Relaxed structures: I4mm Pb2ZrTiO6(100) [perovskite (110)] on Cmc21 ZrGeTe4(010)

2 cells of Pb2ZrTiO6(100) on 2 of ZrGeTe4(010), with [001] along [100]; the film is strained by −2.4% and −3.6% in the plane and +2.9% along its normal. The learned potential PET-MAD placed the film on the substrate, for up to three pairs of terminations. DFT then relaxed up to 6 Å on each side of the interface, with the rest of the substrate held and the rest of the film rigid, and the same atoms of each slab alone.

The interface (12 Ge, 84 O, 28 Pb, 48 Te, 14 Ti and 26 Zr atoms), relaxed in r2SCAN+rVV10:
212
Lattice="7.9903 0 0 0 11.0912 0 0 0 60.48" pbc="T T F"
Te 0.006 10.726 7.713
Te 4.001 10.726 7.713
Te 0.002 2.08 8.951
Te 3.998 2.08 8.951
Te 1.993 8.044 9.308
Te 5.988 8.044 9.308
Zr 1.999 0.023 9.834
Zr 5.994 0.023 9.834
Te 1.996 4.697 10.953
Te 5.991 4.697 10.953
Ge 3.994 7.691 11.069
Ge 7.989 7.691 11.069
Ge 1.997 2.131 11.753
Ge 5.992 2.131 11.753
Te 0.003 10.258 11.871
Te 3.998 10.258 11.871
Zr 0 5.552 12.978
Zr 3.995 5.552 12.978
Te 0 2.52 13.497
Te 3.995 2.52 13.497
Te 1.998 7.613 13.829
Te 5.993 7.613 13.829
Te 1.998 5.219 15.162
Te 5.993 5.219 15.162
Te 1.998 10.764 15.755
Te 5.993 10.764 15.755
Te 1.998 2.068 17.088
Te 5.993 2.068 17.088
Te 0 8.065 17.421
Te 3.995 8.065 17.421
Zr 0 0.006 17.939
Zr 3.995 0.006 17.939
Te 0 4.695 19.072
Te 3.995 4.695 19.072
Ge 1.998 7.665 19.171
Ge 5.993 7.665 19.171
Ge 0 2.119 19.874
Ge 3.995 2.119 19.874
Te 1.998 10.241 19.973
Te 5.993 10.241 19.973
Zr 1.998 5.552 21.106
Zr 5.993 5.552 21.106
Te 1.998 2.52 21.624
Te 5.993 2.52 21.624
Te 0 7.613 21.957
Te 3.995 7.613 21.957
Te 0 5.219 23.29
Te 3.995 5.219 23.29
Te 0 10.764 23.883
Te 3.995 10.764 23.883
Te 0 2.068 25.216
Te 3.995 2.068 25.216
Te 1.998 8.065 25.548
Te 5.993 8.065 25.548
Zr 5.991 11.086 26.049
Zr 1.998 11.086 26.07
Te 2.002 4.673 27.217
Te 5.986 4.728 27.268
Ge 0.032 7.679 27.321
Ge 3.962 7.681 27.325
Ge 1.976 2.096 28.014
Ge 6.011 2.143 27.96
Te 4.004 10.254 28.086
Te 7.981 10.252 28.084
Zr 0.072 5.57 29.268
Zr 3.921 5.581 29.285
Te 4.006 2.475 29.764
Te 7.967 2.462 29.786
Te 1.996 7.675 29.972
Te 5.999 7.676 29.978
Te 1.985 4.702 31.4
Te 6.007 5.335 31.39
O 1.93 6.068 32.896
O 1.797 0.634 32.979
O 5.928 3.059 33.215
O 5.885 8.786 33.216
Pb 3.634 2.101 33.262
Pb 0.004 2.191 33.898
Pb 4.026 7.531 33.935
Pb 7.802 7.749 33.911
O 3.984 10.869 34.205
O 3.916 4.928 34.309
O 0.068 10.126 34.31
Ti 1.977 10.603 34.343
O 0.041 4.681 34.357
Zr 5.924 4.686 34.369
Ti 1.953 4.954 34.445
Zr 5.946 10.404 34.357
O 2.08 3.194 35.206
O 6.018 6.675 35.279
O 2.306 8.837 35.26
O 6.383 1.031 35.563
O 1.84 0.515 35.841
O 1.969 6.054 35.84
O 5.844 9.363 36.022
O 5.997 3.821 36.144
Zr 2.005 2.236 37.03
O 7.94 7.689 36.968
Zr 1.984 7.815 37.001
Ti 5.97 7.753 37.048
O 4.104 1.986 37.055
Ti 5.985 2.186 37.088
O 4.09 7.501 37.083
Pb 7.863 10.662 37.088
Pb 7.906 4.997 37.207
Pb 3.91 10.646 37.233
O 7.987 2.203 37.284
Pb 3.942 5.089 37.269
O 6.028 0.6 38.32
O 6.079 6.13 38.262
O 2.112 0.68 38.546
O 2.112 6.226 38.546
O 2.108 3.517 38.626
O 2.108 9.062 38.626
O 6.023 3.304 38.73
O 6.054 8.839 38.653
Pb 3.74 2.359 39.998
Pb 7.803 2.353 40
O 0.093 4.808 39.992
O 3.957 4.822 39.996
Ti 1.944 5.026 39.995
Zr 5.933 5.01 39.995
Pb 3.74 7.905 39.998
Pb 7.803 7.899 40
O 0.093 10.354 39.992
O 3.957 10.367 39.996
Ti 1.944 10.572 39.995
Zr 5.933 10.555 39.995
O 2.106 0.681 41.443
O 2.106 3.512 41.359
O 2.106 6.226 41.443
O 2.106 9.058 41.359
O 6.103 0.744 41.549
O 6.107 3.453 41.469
O 6.103 6.289 41.549
O 6.107 8.999 41.469
O 4.089 2.036 42.914
O 7.952 2.049 42.919
Zr 1.938 2.237 42.918
Ti 5.939 2.253 42.918
Pb 3.808 5.126 42.923
Pb 7.736 5.132 42.92
O 4.089 7.581 42.914
O 7.952 7.595 42.919
Zr 1.938 7.782 42.918
Ti 5.939 7.799 42.918
Pb 3.808 10.671 42.923
Pb 7.736 10.678 42.92
O 6.101 0.74 44.281
O 6.101 6.285 44.281
O 2.112 0.68 44.391
O 6.101 3.454 44.366
O 2.112 6.226 44.391
O 6.101 8.999 44.366
O 2.108 3.517 44.471
O 2.108 9.062 44.471
Pb 3.74 2.359 45.843
Pb 7.803 2.353 45.846
O 0.093 4.808 45.837
O 3.957 4.822 45.842
Ti 1.944 5.026 45.841
Zr 5.933 5.01 45.841
Pb 3.74 7.905 45.843
Pb 7.803 7.899 45.846
O 0.093 10.354 45.837
O 3.957 10.367 45.842
Ti 1.944 10.572 45.841
Zr 5.933 10.555 45.841
O 2.106 3.512 47.204
O 2.106 9.058 47.204
O 2.106 0.681 47.288
O 6.107 3.453 47.314
O 2.106 6.226 47.288
O 6.107 8.999 47.314
O 6.103 0.744 47.394
O 6.103 6.289 47.394
Pb 3.983 5.114 48.627
Pb 3.983 10.659 48.627
O 4.092 2.077 48.73
Pb 7.764 5.132 48.715
O 4.092 7.623 48.73
Pb 7.764 10.678 48.715
O 7.959 2.062 48.807
Zr 1.982 2.216 48.784
Ti 5.963 2.298 48.839
O 7.959 7.607 48.807
Zr 1.982 7.762 48.784
Ti 5.963 7.843 48.839
O 6.002 0.672 50.016
O 2.122 3.871 49.994
O 6.002 6.218 50.016
O 2.122 9.417 49.994
O 6.018 3.469 50.259
O 6.018 9.014 50.259
O 2.092 1.06 50.56
O 2.092 6.606 50.56
Ti 2.02 4.772 51.56
Ti 2.02 10.318 51.56
Pb 0.061 2.184 51.74
O 0.113 5.088 51.736
Zr 5.99 5.231 51.713
Pb 0.061 7.729 51.74
O 0.113 10.633 51.736
Zr 5.99 10.777 51.713
Pb 3.883 2.194 51.792
Pb 3.883 7.739 51.792
O 3.933 5.1 51.872
O 3.933 10.646 51.872
O 2.002 3.362 52.682
O 2.002 8.908 52.682
O 6.075 1.289 52.782
O 6.075 6.834 52.782

The strained slab of I4mm Pb2ZrTiO6(100) [perovskite (110)] alone (84 O, 28 Pb, 14 Ti and 14 Zr atoms), relaxed in r2SCAN+rVV10:
140
Lattice="7.9903 0 0 0 11.0912 0 0 0 33.6" pbc="T T F"
O 2.011 1.034 7.007
O 5.987 3.125 6.978
O 2.01 6.58 7.007
O 5.987 8.671 6.978
Pb 7.963 2.221 7.925
O 0.075 4.838 7.9
O 3.904 4.86 7.934
Pb 7.963 7.766 7.925
O 0.076 10.382 7.9
O 3.904 10.407 7.933
Pb 3.885 2.208 7.984
Pb 3.884 7.753 7.984
Zr 5.955 4.75 8.052
Ti 1.967 5.188 8.109
Zr 5.956 10.296 8.052
Ti 1.967 10.733 8.109
O 2.005 3.341 9.158
O 2.004 8.886 9.158
O 6.146 0.925 9.394
O 6.147 6.47 9.394
O 1.98 0.539 9.691
O 6.022 3.706 9.748
O 1.98 6.084 9.691
O 6.022 9.252 9.748
O 4.063 2.045 10.852
Ti 5.952 2.212 10.916
Zr 1.942 2.291 10.895
Pb 7.793 5.144 10.906
O 4.063 7.59 10.853
Zr 1.942 7.836 10.895
Ti 5.952 7.758 10.916
Pb 7.794 10.689 10.906
O 7.933 2.095 11.013
O 7.933 7.64 11.013
Pb 3.886 5.138 11.074
Pb 3.886 10.684 11.074
O 5.997 0.635 12.175
O 5.997 6.181 12.175
O 2.107 0.702 12.402
O 2.107 6.248 12.402
O 6.035 3.348 12.498
O 2.103 3.538 12.482
O 6.035 8.893 12.498
O 2.103 9.084 12.482
O 0.088 4.83 13.848
O 0.088 10.376 13.848
Pb 3.735 2.381 13.854
Pb 7.798 2.375 13.856
O 3.952 4.843 13.852
Ti 1.939 5.048 13.852
Zr 5.928 5.031 13.852
Pb 3.735 7.927 13.854
Pb 7.798 7.92 13.856
O 3.952 10.389 13.852
Ti 1.939 10.593 13.852
Zr 5.928 10.577 13.852
O 2.101 3.534 15.215
O 2.101 9.079 15.215
O 2.101 0.703 15.299
O 6.102 3.475 15.325
O 2.101 6.248 15.299
O 6.102 9.021 15.325
O 6.098 0.765 15.405
O 6.098 6.311 15.405
O 4.083 2.057 16.77
O 7.947 2.071 16.775
Zr 1.932 2.258 16.774
Ti 5.934 2.275 16.774
Pb 3.803 5.147 16.779
Pb 7.73 5.154 16.776
O 4.083 7.603 16.77
O 7.947 7.616 16.775
Zr 1.932 7.804 16.774
Ti 5.934 7.821 16.774
Pb 3.803 10.693 16.779
Pb 7.73 10.699 16.776
O 6.096 0.761 18.137
O 6.096 6.307 18.137
O 2.107 0.702 18.247
O 6.096 3.475 18.222
O 2.107 6.248 18.247
O 6.096 9.021 18.222
O 2.103 3.538 18.327
O 2.103 9.084 18.327
Pb 3.735 2.381 19.699
Pb 7.798 2.375 19.702
O 0.088 4.83 19.693
O 3.952 4.843 19.698
Ti 1.939 5.048 19.697
Zr 5.928 5.031 19.697
Pb 3.735 7.927 19.699
Pb 7.798 7.92 19.702
O 0.088 10.376 19.693
O 3.952 10.389 19.698
Ti 1.939 10.593 19.697
Zr 5.928 10.577 19.697
O 2.101 0.703 21.144
O 2.101 3.534 21.06
O 2.101 6.248 21.144
O 2.101 9.079 21.06
O 6.098 0.765 21.25
O 6.102 3.475 21.17
O 6.098 6.311 21.25
O 6.102 9.021 21.17
Pb 3.977 5.135 22.483
Pb 3.977 10.681 22.483
O 4.087 2.099 22.586
Zr 1.977 2.238 22.64
Pb 7.759 5.154 22.571
O 4.087 7.644 22.586
Zr 1.977 7.783 22.64
Pb 7.759 10.699 22.571
O 7.954 2.083 22.663
Ti 5.958 2.319 22.695
O 7.954 7.629 22.663
Ti 5.958 7.865 22.695
O 5.996 0.694 23.872
O 2.117 3.893 23.851
O 5.996 6.239 23.872
O 2.117 9.438 23.851
O 6.013 3.49 24.115
O 6.013 9.036 24.115
O 2.087 1.082 24.416
O 2.087 6.628 24.416
Ti 2.015 4.793 25.416
Ti 2.015 10.339 25.416
Pb 0.056 2.205 25.596
Pb 3.878 2.216 25.648
O 0.108 5.109 25.592
Zr 5.985 5.253 25.569
Pb 0.056 7.751 25.596
Pb 3.878 7.761 25.648
O 0.108 10.655 25.592
Zr 5.985 10.798 25.569
O 3.928 5.122 25.728
O 3.928 10.667 25.728
O 1.997 3.384 26.538
O 1.997 8.929 26.538
O 6.069 1.31 26.638
O 6.069 6.856 26.638
